Relaxed structures from a DFT study of the step Si-H* + SiMe3Cl → Si-SiMe3* + HCl on Si(100)-(2×1), with one H on each dimer atom

They can include metastable forms, forms that only their symmetry keeps from distorting, and reference structures, such as a clean host or a free molecule. Many lattices were held, and may come from another functional. Learned potentials proposed many of the starting structures, and made any amorphous part.

A slab (3 C, 32 H and 57 Si atoms), relaxed in r2SCAN+rVV10 with the first 32 atoms held:
92
Lattice="10.8715 0 0 0 10.8715 0 0 0 23" pbc="T T F"
H 0.806 0.806 4.755
H 6.239 0.804 4.75
H 1.912 1.912 4.755
H 7.35 1.914 4.75
H 3.524 3.524 4.755
H 8.957 3.522 4.75
H 4.63 4.63 4.755
H 10.068 4.632 4.75
H 0.804 6.239 4.75
H 6.242 6.242 4.755
H 7.348 7.348 4.755
H 1.914 7.35 4.75
H 3.522 8.957 4.75
H 8.959 8.959 4.755
H 4.632 10.068 4.75
H 10.066 10.066 4.755
Si 0 0 5.678
Si 5.436 0 5.678
Si 2.718 2.718 5.678
Si 8.154 2.718 5.678
Si 0 5.436 5.678
Si 5.436 5.436 5.678
Si 2.718 8.154 5.678
Si 8.154 8.154 5.678
Si 4.077 1.359 7.037
Si 9.513 1.359 7.037
Si 1.359 4.077 7.037
Si 6.795 4.077 7.037
Si 4.077 6.795 7.037
Si 9.513 6.795 7.037
Si 1.359 9.513 7.037
Si 6.795 9.513 7.037
Si 8.13 0.024 8.395
Si 5.462 2.691 8.391
Si 10.848 2.739 8.39
Si 8.176 5.413 8.394
Si 2.694 5.46 8.391
Si 0.018 8.135 8.392
Si 5.413 8.178 8.391
Si 2.745 10.848 8.393
Si 1.358 1.357 9.661
Si 4.08 4.075 9.657
Si 6.796 6.801 9.666
Si 9.509 9.515 9.672
Si 6.795 1.357 9.839
Si 9.506 4.067 9.83
Si 1.357 6.8 9.825
Si 4.087 9.518 9.834
Si 0 0.004 10.983
Si 2.719 2.717 10.967
Si 5.439 5.432 10.97
Si 8.142 8.165 10.99
Si 8.154 2.707 11.246
Si 10.863 5.435 11.213
Si 2.72 8.161 11.22
Si 5.445 -0.001 11.252
Si 1.431 4.007 12.442
Si 4.153 6.722 12.445
Si 9.586 1.262 12.491
Si 3.994 1.44 12.471
Si 6.713 4.152 12.474
Si 9.429 6.863 12.454
Si 6.889 9.448 12.516
Si 1.288 9.591 12.466
Si 2.204 0.516 13.69
Si 0.507 2.229 13.671
Si 4.898 3.25 13.676
Si 3.205 4.949 13.662
Si 7.643 5.943 13.686
Si 5.932 7.638 13.682
Si 10.372 8.641 13.661
Si 8.684 10.357 13.772
H 10.77 8.215 15.037
H 2.582 0.146 15.087
H 0.146 2.653 15.056
H 5.229 2.911 15.088
H 2.826 5.326 15.056
H 8.024 5.57 15.082
H 5.511 7.968 15.074
H 8.066 2.392 15.797
H 6.555 1.517 16.06
Si 8.472 10.816 16.083
H 10.804 0.805 16.385
C 7.603 1.576 16.36
H 6.467 9.441 16.634
H 7.928 8.45 16.679
H 10.726 9.942 16.718
C 10.191 0.017 16.828
C 7.521 9.436 16.921
H 7.631 1.844 17.422
H 10.102 0.229 17.899
H 7.575 9.561 18.008

A slab (3 C, 32 H and 57 Si atoms), relaxed in rev-vdW-DF2 with the first 32 atoms held:
92
Lattice="10.8715 0 0 0 10.8715 0 0 0 23" pbc="T T F"
H 0.806 0.806 4.755
H 6.239 0.804 4.75
H 1.912 1.912 4.755
H 7.35 1.914 4.75
H 3.524 3.524 4.755
H 8.957 3.522 4.75
H 4.63 4.63 4.755
H 10.068 4.632 4.75
H 0.804 6.239 4.75
H 6.242 6.242 4.755
H 7.348 7.348 4.755
H 1.914 7.35 4.75
H 3.522 8.957 4.75
H 8.959 8.959 4.755
H 4.632 10.068 4.75
H 10.066 10.066 4.755
Si 0 0 5.678
Si 5.436 0 5.678
Si 2.718 2.718 5.678
Si 8.154 2.718 5.678
Si 0 5.436 5.678
Si 5.436 5.436 5.678
Si 2.718 8.154 5.678
Si 8.154 8.154 5.678
Si 4.077 1.359 7.037
Si 9.513 1.359 7.037
Si 1.359 4.077 7.037
Si 6.795 4.077 7.037
Si 4.077 6.795 7.037
Si 9.513 6.795 7.037
Si 1.359 9.513 7.037
Si 6.795 9.513 7.037
Si 8.131 0.023 8.406
Si 5.462 2.691 8.403
Si 10.848 2.739 8.401
Si 8.175 5.414 8.405
Si 2.695 5.459 8.402
Si 0.017 8.135 8.403
Si 5.414 8.177 8.402
Si 2.744 10.849 8.404
Si 1.357 1.357 9.684
Si 4.079 4.074 9.68
Si 6.796 6.801 9.689
Si 9.508 9.514 9.696
Si 9.504 4.066 9.848
Si 1.356 6.8 9.843
Si 6.795 1.357 9.858
Si 4.088 9.519 9.852
Si 0 0.003 11.016
Si 2.719 2.716 11.001
Si 5.44 5.43 11.002
Si 8.141 8.166 11.027
Si 10.861 5.435 11.236
Si 2.72 8.162 11.244
Si 8.153 2.707 11.275
Si 5.446 10.87 11.28
Si 9.583 1.262 12.532
Si 3.996 1.437 12.51
Si 1.427 4.009 12.48
Si 6.713 4.149 12.517
Si 4.15 6.724 12.482
Si 9.431 6.858 12.495
Si 1.291 9.589 12.505
Si 6.888 9.453 12.56
Si 2.208 0.511 13.741
Si 0.506 2.231 13.72
Si 4.895 3.249 13.726
Si 3.197 4.956 13.711
Si 7.644 5.94 13.74
Si 5.925 7.641 13.732
Si 10.378 8.635 13.71
Si 8.684 10.359 13.829
H 2.594 0.134 15.148
H 0.139 2.662 15.117
H 5.225 2.9 15.149
H 2.81 5.341 15.114
H 8.033 5.56 15.146
H 5.491 7.979 15.132
H 10.786 8.202 15.096
H 8.117 2.423 15.875
H 6.571 1.567 16.103
Si 8.477 10.824 16.149
H 10.833 0.799 16.447
C 7.623 1.605 16.427
H 6.453 9.435 16.677
H 7.935 8.45 16.771
H 10.738 9.92 16.782
C 10.21 0.009 16.895
C 7.508 9.443 16.991
H 7.636 1.865 17.501
H 10.122 0.223 17.975
H 7.538 9.588 18.085

A slab (3 C, 32 H and 57 Si atoms), relaxed in PBEsol with the first 32 atoms held:
92
Lattice="10.8715 0 0 0 10.8715 0 0 0 23" pbc="T T F"
H 0.806 0.806 4.755
H 6.239 0.804 4.75
H 1.912 1.912 4.755
H 7.35 1.914 4.75
H 3.524 3.524 4.755
H 8.957 3.522 4.75
H 4.63 4.63 4.755
H 10.068 4.632 4.75
H 0.804 6.239 4.75
H 6.242 6.242 4.755
H 7.348 7.348 4.755
H 1.914 7.35 4.75
H 3.522 8.957 4.75
H 8.959 8.959 4.755
H 4.632 10.068 4.75
H 10.066 10.066 4.755
Si 0 0 5.678
Si 5.436 0 5.678
Si 2.718 2.718 5.678
Si 8.154 2.718 5.678
Si 0 5.436 5.678
Si 5.436 5.436 5.678
Si 2.718 8.154 5.678
Si 8.154 8.154 5.678
Si 4.077 1.359 7.037
Si 9.513 1.359 7.037
Si 1.359 4.077 7.037
Si 6.795 4.077 7.037
Si 4.077 6.795 7.037
Si 9.513 6.795 7.037
Si 1.359 9.513 7.037
Si 6.795 9.513 7.037
Si 8.129 0.025 8.392
Si 5.464 2.689 8.39
Si 10.846 2.742 8.389
Si 8.177 5.412 8.394
Si 2.692 5.461 8.389
Si 0.02 8.133 8.391
Si 5.411 8.179 8.39
Si 2.746 10.846 8.393
Si 1.356 1.357 9.659
Si 4.079 4.075 9.652
Si 6.797 6.802 9.664
Si 9.509 9.514 9.668
Si 6.796 1.357 9.836
Si 9.507 4.068 9.831
Si 1.357 6.799 9.825
Si 4.086 9.516 9.834
Si 10.868 0.003 10.981
Si 2.718 2.718 10.964
Si 5.437 5.433 10.966
Si 8.144 8.167 10.99
Si 8.156 2.706 11.241
Si 10.865 5.436 11.213
Si 2.718 8.16 11.218
Si 5.448 10.868 11.244
Si 1.432 4.007 12.441
Si 4.151 6.721 12.442
Si 9.581 1.259 12.488
Si 3.997 1.436 12.459
Si 6.714 4.151 12.463
Si 9.432 6.865 12.453
Si 6.891 9.453 12.511
Si 1.285 9.589 12.46
Si 2.203 0.516 13.673
Si 0.511 2.22 13.658
Si 4.901 3.245 13.661
Si 3.213 4.941 13.657
Si 7.639 5.945 13.672
Si 5.935 7.637 13.668
Si 10.363 8.653 13.657
Si 8.677 10.363 13.778
H 10.768 8.23 15.048
H 2.579 0.149 15.086
H 0.158 2.629 15.066
H 5.246 2.892 15.084
H 2.837 5.315 15.068
H 8.015 5.572 15.084
H 5.525 7.969 15.079
H 8.13 2.417 15.879
H 6.565 1.576 16.032
Si 8.462 10.819 16.096
H 10.807 0.803 16.356
C 7.608 1.59 16.391
H 6.455 9.404 16.591
H 7.953 8.445 16.712
H 10.726 9.921 16.687
C 10.197 0.008 16.818
C 7.505 9.431 16.924
H 7.593 1.816 17.472
H 10.13 0.218 17.901
H 7.516 9.579 18.019
